Relaxed structures from a DFT study of TiBr4 adsorbed on α-cristobalite SiO2(101) with 4.9 single silanols per nm²

They can include metastable forms and reference structures, such as a clean host or a free molecule. Learned potentials proposed many of the starting structures, and made any amorphous part.

A slab (Br4H16O64Si32Ti), relaxed in r2SCAN+rVV10 with the first 40 atoms held:
117
Lattice="12.8567 0 0 -2.0524 12.6918 0 0 0 29" pbc="T T F"
H 7.08 2.814 5
H 3.353 5.987 5
H -0.375 9.16 5
H 8.755 12.333 5
H 1.73 0.184 5.474
H 10.859 3.357 5.474
H 7.132 6.53 5.474
H 3.405 9.703 5.474
O 5.86 1.102 6.332
O 2.133 4.275 6.332
O 11.262 7.448 6.332
O 7.535 10.621 6.332
Si 6.589 2.542 6.355
Si 2.862 5.715 6.355
Si -0.866 8.888 6.355
Si 8.264 12.061 6.355
Si 2.254 0.294 6.843
O 9.267 0.518 6.773
Si 11.383 3.467 6.843
O 5.539 3.691 6.773
Si 7.656 6.64 6.843
O 1.812 6.864 6.773
Si 3.929 9.813 6.843
O 10.941 10.037 6.773
O 0 2.816 6.898
O 9.129 5.989 6.898
O 5.402 9.162 6.898
O 1.675 12.335 6.898
Si 5.232 0.017 7.345
O 2.383 1.84 7.29
Si 1.505 3.19 7.345
O 11.512 5.013 7.29
Si 10.634 6.363 7.345
O 7.785 8.186 7.29
Si 6.907 9.536 7.345
O 4.058 11.358 7.29
O 7.806 2.577 7.414
O 4.078 5.75 7.414
O 0.351 8.923 7.414
O 9.48 12.096 7.414
Si 9.107 1.719 7.852
O 10.408 2.675 7.864
Si 5.379 4.894 7.856
O 6.682 5.848 7.863
Si 1.649 8.066 7.853
O 2.953 9.02 7.864
Si 10.776 11.236 7.851
O -0.775 12.188 7.865
O 5.23 0.633 8.838
O 1.529 3.822 8.829
O 10.661 7.002 8.823
O 6.95 10.19 8.815
O 10.542 10.652 9.337
O 8.924 1.147 9.354
O 5.198 4.35 9.367
O 1.454 7.503 9.355
O 9.244 5.304 10.236
O 5.501 8.479 10.173
Si 6.279 9.898 10.243
Si 4.577 0.393 10.294
O 0.114 2.13 10.253
Si 0.874 3.56 10.276
Si 10.003 6.735 10.267
O 1.704 11.69 10.288
O -0.156 4.757 10.617
O 8.966 7.923 10.611
O 5.231 11.081 10.586
O 3.608 1.627 10.662
Si 9.419 1.336 10.886
Si 5.682 4.551 10.902
Si 1.935 7.693 10.89
Si 11.05 10.822 10.864
O -0.341 10.172 11.026
O 10.892 0.73 11.117
O 7.153 3.937 11.133
O 3.419 7.097 11.1
O 9.509 2.892 11.297
O 5.795 6.113 11.313
Si 4.958 7.49 11.345
O 2.044 9.252 11.308
O -1.656 12.382 11.259
O 5.772 0.371 11.389
Si 12.443 1.081 11.38
O 2.035 3.597 11.401
Si 8.704 4.288 11.386
O 11.169 6.766 11.388
O 7.423 9.917 11.381
Si 1.172 10.612 11.382
Si 5.053 12.228 11.708
O 8.375 0.514 11.816
Si 3.367 2.768 11.79
Si -0.376 5.894 11.753
O 0.905 6.878 11.834
Si 8.738 9.05 11.756
O 10.01 10.045 11.831
O 4.637 3.767 11.851
O -0.196 1.746 12.849
O 8.926 4.992 12.838
O 5.145 8.287 12.764
O 1.311 11.316 12.832
H 4.845 10.427 13.034
O 4.846 11.398 13.135
H 0.689 1.659 13.228
O 3.019 2.12 13.235
H 9.82 4.931 13.201
O -0.738 5.199 13.18
H 6.017 8.22 13.18
O 8.383 8.334 13.172
H 8.725 7.446 13.323
H -0.297 4.375 13.407
H 1.719 10.836 13.563
H 3.676 1.554 13.655
Br 6.333 1.378 14.543
Br 7.153 11.267 15.165
Ti 4.894 11.902 15.318
Br 3.291 10.12 15.402
Br 4.835 12.399 17.608

A slab (Br4H16O64Si32Ti), relaxed in r2SCAN+rVV10 with the first 40 atoms held:
117
Lattice="12.8567 0 0 -2.0524 12.6918 0 0 0 29" pbc="T T F"
H 7.08 2.814 5
H 3.353 5.987 5
H -0.375 9.16 5
H 8.755 12.333 5
H 1.73 0.184 5.474
H 10.859 3.357 5.474
H 7.132 6.53 5.474
H 3.405 9.703 5.474
O 5.86 1.102 6.332
O 2.133 4.275 6.332
O 11.262 7.448 6.332
O 7.535 10.621 6.332
Si 6.589 2.542 6.355
Si 2.862 5.715 6.355
Si -0.866 8.888 6.355
Si 8.264 12.061 6.355
Si 2.254 0.294 6.843
O 9.267 0.518 6.773
Si 11.383 3.467 6.843
O 5.539 3.691 6.773
Si 7.656 6.64 6.843
O 1.812 6.864 6.773
Si 3.929 9.813 6.843
O 10.941 10.037 6.773
O 0 2.816 6.898
O 9.129 5.989 6.898
O 5.402 9.162 6.898
O 1.675 12.335 6.898
Si 5.232 0.017 7.345
O 2.383 1.84 7.29
Si 1.505 3.19 7.345
O 11.512 5.013 7.29
Si 10.634 6.363 7.345
O 7.785 8.186 7.29
Si 6.907 9.536 7.345
O 4.058 11.358 7.29
O 7.806 2.577 7.414
O 4.078 5.75 7.414
O 0.351 8.923 7.414
O 9.48 12.096 7.414
Si 5.378 4.89 7.85
Si 9.106 1.72 7.854
O 10.407 2.676 7.863
O 6.677 5.851 7.863
Si 1.653 8.064 7.852
O 2.953 9.023 7.863
Si 10.78 11.237 7.855
O -0.775 12.193 7.863
O 5.239 0.669 8.819
O 1.51 3.837 8.823
O 10.664 7.013 8.816
O 6.891 10.179 8.827
O 5.197 4.297 9.34
O 1.498 7.471 9.348
O 8.923 1.155 9.357
O 10.585 10.664 9.354
O 9.136 5.403 10.222
Si 9.952 6.801 10.241
Si 4.549 0.467 10.259
O 0.04 2.207 10.261
Si 0.826 3.623 10.265
O 5.408 8.611 10.33
Si 6.227 10.012 10.283
O 1.693 11.753 10.255
O 8.954 8.039 10.523
O 3.546 1.694 10.572
O -0.185 4.843 10.583
O 5.245 11.244 10.616
Si 9.383 1.409 10.892
Si 5.651 4.548 10.875
Si 1.917 7.733 10.892
Si 11.049 10.891 10.892
O 10.842 0.789 11.174
O 9.51 2.985 11.221
O 7.118 3.954 11.171
O 5.763 6.134 11.167
O 3.38 7.127 11.234
O 2.043 9.311 11.188
O -0.338 10.288 11.152
O -1.701 12.46 11.245
O 5.706 0.501 11.387
Si 12.395 1.154 11.397
O 1.984 3.659 11.396
Si 8.666 4.351 11.372
O 11.092 6.811 11.389
Si 4.933 7.489 11.391
O 7.406 10.011 11.39
Si 1.209 10.68 11.377
Si 3.312 2.8 11.736
Si -0.43 5.963 11.733
Si 8.72 9.12 11.708
O 8.31 0.67 11.85
O 4.58 3.799 11.825
O 0.828 6.975 11.813
O 9.995 10.103 11.84
Si 4.988 12.364 11.769
O 8.918 5.039 12.827
O -0.213 1.811 12.863
O 5.301 8.078 12.904
O 1.451 11.317 12.852
H 6.262 8.253 13
O 8.315 8.329 13.074
H 0.694 1.768 13.198
O 2.963 2.077 13.151
H 9.821 4.982 13.171
O -0.778 5.253 13.154
H 8.68 7.451 13.237
H 2.339 11.224 13.222
O 4.609 11.69 13.191
H 3.45 1.284 13.397
H -0.307 4.45 13.398
H 5.232 11.149 13.694
Br 2.545 8.152 14.449
Br 5.7 5.613 14.731
Ti 4.744 7.729 15.152
Br 6.174 9.629 15.409
Br 4.309 7.419 17.432

A slab (Br4H16O64Si32Ti), relaxed in r2SCAN+rVV10 with the first 40 atoms held:
117
Lattice="12.8567 0 0 -2.0524 12.6918 0 0 0 29" pbc="T T F"
H 7.08 2.814 5
H 3.353 5.987 5
H -0.375 9.16 5
H 8.755 12.333 5
H 1.73 0.184 5.474
H 10.859 3.357 5.474
H 7.132 6.53 5.474
H 3.405 9.703 5.474
O 5.86 1.102 6.332
O 2.133 4.275 6.332
O 11.262 7.448 6.332
O 7.535 10.621 6.332
Si 6.589 2.542 6.355
Si 2.862 5.715 6.355
Si -0.866 8.888 6.355
Si 8.264 12.061 6.355
Si 2.254 0.294 6.843
O 9.267 0.518 6.773
Si 11.383 3.467 6.843
O 5.539 3.691 6.773
Si 7.656 6.64 6.843
O 1.812 6.864 6.773
Si 3.929 9.813 6.843
O 10.941 10.037 6.773
O 0 2.816 6.898
O 9.129 5.989 6.898
O 5.402 9.162 6.898
O 1.675 12.335 6.898
Si 5.232 0.017 7.345
O 2.383 1.84 7.29
Si 1.505 3.19 7.345
O 11.512 5.013 7.29
Si 10.634 6.363 7.345
O 7.785 8.186 7.29
Si 6.907 9.536 7.345
O 4.058 11.358 7.29
O 7.806 2.577 7.414
O 4.078 5.75 7.414
O 0.351 8.923 7.414
O 9.48 12.096 7.414
Si 9.105 1.722 7.852
O 10.409 2.674 7.865
Si 5.373 4.891 7.851
O 6.681 5.841 7.866
Si 1.653 8.066 7.852
O 2.954 9.022 7.863
Si 10.78 11.238 7.855
O -0.774 12.192 7.863
O 5.264 0.657 8.823
O 1.525 3.825 8.826
O 10.657 6.968 8.841
O 6.938 10.172 8.825
O 5.128 4.32 9.341
O 8.907 1.172 9.358
O 1.474 7.499 9.352
O 10.588 10.676 9.359
O 0.074 2.156 10.243
O 5.53 8.448 10.221
O 1.741 11.667 10.204
Si 4.583 0.389 10.254
Si 0.863 3.574 10.272
O 9.204 5.316 10.289
Si 10.015 6.722 10.299
Si 6.273 9.887 10.262
O 3.563 1.589 10.595
O -0.151 4.779 10.618
O 9.004 7.941 10.626
O 5.217 11.063 10.598
Si 9.368 1.336 10.901
Si 5.637 4.483 10.867
Si 1.952 7.709 10.887
Si 11.061 10.876 10.897
O 7.107 3.838 11.008
O 10.85 0.744 11.124
O 3.426 7.1 11.128
O -0.321 10.268 11.133
O 5.779 6.036 11.288
O 2.067 9.275 11.27
O -1.686 12.439 11.293
O 5.739 0.382 11.387
Si 12.392 1.128 11.381
O 9.453 2.883 11.374
O 2.028 3.576 11.392
Si 8.619 4.269 11.377
O 11.172 6.73 11.425
Si 4.98 7.437 11.372
O 7.43 9.926 11.392
Si 1.226 10.647 11.362
Si 4.999 12.196 11.736
O 8.33 0.489 11.806
Si 3.337 2.7 11.753
O 4.616 3.69 11.84
Si -0.338 5.896 11.785
O 0.899 6.937 11.829
Si 8.756 9.072 11.759
O 10.014 10.084 11.844
O -0.286 1.833 12.841
O 8.745 5.04 12.806
O 5.214 8.147 12.822
O 1.449 11.368 12.811
H 0.612 1.849 13.199
O 3.007 1.961 13.164
O -0.466 5.191 13.234
H 6.119 8.105 13.162
O 8.407 8.36 13.182
H 2.346 11.306 13.168
O 4.659 11.476 13.159
H 3.287 1.043 13.256
H -0.618 4.24 13.251
H 8.812 7.502 13.349
H 4.992 10.58 13.286
H 8.807 4.507 13.606
Br 6.975 2.19 14.447
Br 7.882 12.424 14.69
Br 10.377 3.403 15.49
Ti 8.907 1.593 15.602
Br 8.376 1.173 17.818

A slab (Br4H16O64Si32Ti), relaxed in r2SCAN+rVV10 with the first 40 atoms held:
117
Lattice="12.8567 0 0 -2.0524 12.6918 0 0 0 29" pbc="T T F"
H 7.08 2.814 5
H 3.353 5.987 5
H -0.375 9.16 5
H 8.755 12.333 5
H 1.73 0.184 5.474
H 10.859 3.357 5.474
H 7.132 6.53 5.474
H 3.405 9.703 5.474
O 5.86 1.102 6.332
O 2.133 4.275 6.332
O 11.262 7.448 6.332
O 7.535 10.621 6.332
Si 6.589 2.542 6.355
Si 2.862 5.715 6.355
Si -0.866 8.888 6.355
Si 8.264 12.061 6.355
Si 2.254 0.294 6.843
O 9.267 0.518 6.773
Si 11.383 3.467 6.843
O 5.539 3.691 6.773
Si 7.656 6.64 6.843
O 1.812 6.864 6.773
Si 3.929 9.813 6.843
O 10.941 10.037 6.773
O 0 2.816 6.898
O 9.129 5.989 6.898
O 5.402 9.162 6.898
O 1.675 12.335 6.898
Si 5.232 0.017 7.345
O 2.383 1.84 7.29
Si 1.505 3.19 7.345
O 11.512 5.013 7.29
Si 10.634 6.363 7.345
O 7.785 8.186 7.29
Si 6.907 9.536 7.345
O 4.058 11.358 7.29
O 7.806 2.577 7.414
O 4.078 5.75 7.414
O 0.351 8.923 7.414
O 9.48 12.096 7.414
Si 9.105 1.719 7.855
O 10.408 2.674 7.864
Si 5.378 4.895 7.852
O 6.681 5.847 7.864
Si 1.646 8.064 7.85
O 2.954 9.014 7.866
Si 10.782 11.239 7.852
O -0.774 12.195 7.862
O 5.263 0.653 8.825
O 1.537 3.83 8.823
O 10.655 6.998 8.826
O 6.931 10.142 8.841
O 1.402 7.492 9.341
O 8.913 1.157 9.359
O 5.18 4.347 9.359
O 10.603 10.672 9.352
O 0.066 2.149 10.206
O 9.204 5.329 10.242
O 1.8 11.624 10.222
Si 4.597 0.37 10.262
Si 0.856 3.562 10.254
Si 9.992 6.747 10.271
O 5.475 8.49 10.285
Si 6.287 9.896 10.298
O 3.544 1.547 10.599
O -0.165 4.762 10.595
O 8.978 7.952 10.617
O 5.276 11.114 10.624
Si 9.386 1.357 10.898
Si 5.641 4.511 10.901
Si 1.911 7.657 10.867
Si 11.08 10.882 10.887
O 3.381 7.014 11.01
O 10.86 0.75 11.134
O 7.123 3.92 11.126
O -0.303 10.272 11.129
O 9.495 2.92 11.294
O 2.051 9.211 11.287
O -1.662 12.448 11.271
O 5.755 0.407 11.392
Si 12.407 1.129 11.363
O 2.011 3.557 11.387
Si 8.666 4.302 11.381
O 5.727 6.059 11.374
O 11.158 6.75 11.392
Si 4.893 7.445 11.377
O 7.444 9.903 11.425
Si 1.251 10.611 11.372
Si 3.324 2.679 11.736
O 8.339 0.565 11.844
O 4.602 3.666 11.806
Si -0.39 5.875 11.752
O 0.888 6.863 11.839
Si 8.79 9.069 11.784
O 10.027 10.109 11.829
Si 5.028 12.244 11.758
O -0.225 1.848 12.812
O 8.847 5.008 12.841
O 5.02 8.216 12.805
O 1.485 11.32 12.824
H 0.672 1.786 13.169
O 2.985 1.96 13.159
H 9.745 5.018 13.198
O -0.721 5.136 13.164
H 8.53 7.406 13.246
O 8.657 8.361 13.232
H 2.389 11.275 13.165
O 4.681 11.531 13.181
H 3.321 1.065 13.289
H -0.437 4.219 13.258
H 5.081 10.669 13.343
H 5.131 7.687 13.602
Br 3.239 5.365 14.445
Br 6.201 2.913 14.696
Br 6.64 6.587 15.486
Ti 5.17 4.775 15.603
Br 4.639 4.361 17.82
